Relaxed structures: Fdd2 TiP2S6(100) on Fd-3m Si(100)

1 cell of TiP2S6(100) on 8 of Si(100), with [010] along [010]; the film is strained by +3.1% and −1.9% in the plane and +0.1% along its normal. The learned potential PET-MAD placed the film on the substrate, for up to three pairs of terminations. DFT then relaxed up to 6 Å on each side of the interface, with the rest of the substrate held and the rest of the film rigid, and the same atoms of each slab alone.

The strained slab of Fdd2 TiP2S6(100) alone (20 P, 60 S and 10 Ti atoms), relaxed in r2SCAN+rVV10:
90
Lattice="-7.6806 7.6806 0 -3.8403 -11.5209 0 0 0 34.56" pbc="T T F"
S -2.724 -3.974 6.745
S -5.734 -5.637 7.103
P -3.903 -4.929 7.902
S -5.24 -9.197 8.303
S -4.149 0.42 8.745
S -6.007 -2.281 8.769
Ti -5.585 -6.921 8.989
S -3.251 -6.57 8.99
P -2.991 1.904 9.477
P -4.857 -3.751 9.556
S -3.801 3.688 9.979
S -7.066 0.46 10.409
S -5.981 -5.17 10.568
Ti -5.069 -0.958 10.575
S -3.508 -2.821 10.74
S -0.635 -0.185 10.742
S -9.423 -1.925 10.757
P -2.135 1.041 11.333
P -7.883 -0.913 11.634
S -3.725 0.189 12.27
S -5.091 -9.041 12.448
S -9.407 -4.865 12.352
S -6.345 -1.993 12.39
Ti -10.851 -2.901 12.479
S -2.334 -6.107 12.617
S -7.946 4.273 12.669
P -8.883 0.063 13.345
P -6.968 5.835 13.549
S -9.824 -1.518 14.234
S -3.223 -3.347 14.298
S -0.41 -0.345 14.287
Ti -8.948 2.893 14.407
S -7.494 0.929 14.523
S -4.483 3.725 14.512
S -5.632 -5.696 14.57
P -5.986 4.844 15.253
P -4.067 -4.757 15.469
S -7.553 3.904 16.148
S -5.571 -8.674 16.198
S -2.564 -5.877 16.206
Ti -7.026 -6.715 16.31
S -8.981 -5.266 16.423
S -6.173 -2.269 16.436
S -4.071 0.413 16.486
P -5.05 -3.768 17.174
P -3.128 1.995 17.371
S -5.984 -5.359 18.056
S -7.064 0.494 18.119
S -4.25 3.495 18.108
Ti -5.107 -0.947 18.228
S -3.654 -2.911 18.345
S -0.643 -0.115 18.334
S -9.473 -1.856 18.392
P -2.146 1.004 19.075
P -7.907 -0.916 19.291
S -9.411 -4.834 20.02
S -6.405 -2.037 20.027
S -3.712 0.063 19.97
Ti -10.867 -2.874 20.131
S -5.141 -9.107 20.244
S -2.333 -6.109 20.257
S -7.911 4.253 20.307
P -8.89 0.072 20.996
P -6.968 5.835 21.192
S -9.855 -1.497 21.877
S -0.43 -0.352 21.913
S -3.171 -3.285 22.068
Ti -8.92 2.876 22.055
S -7.484 0.905 22.182
S -4.448 3.782 22.165
S -5.669 -5.539 22.255
P -5.979 4.859 22.922
P -4.058 -4.721 23.178
S -5.43 -8.56 23.804
S -2.571 -5.951 23.775
S -7.527 3.86 23.796
S -4.039 0.601 23.938
Ti -6.985 -6.701 23.965
S -8.998 -5.287 24.141
S -5.715 -2.073 24.557
P -2.947 2.015 24.966
P -4.892 -3.856 25.054
Ti -3.673 -1.152 25.535
S -1.321 -0.789 25.577
S -4.109 3.473 25.745
S -6.05 -5.33 25.795
S -3.298 -3.431 26.215
P -1.996 0.831 26.637
S -3.83 0.136 27.421
S -4.68 -9.715 27.794
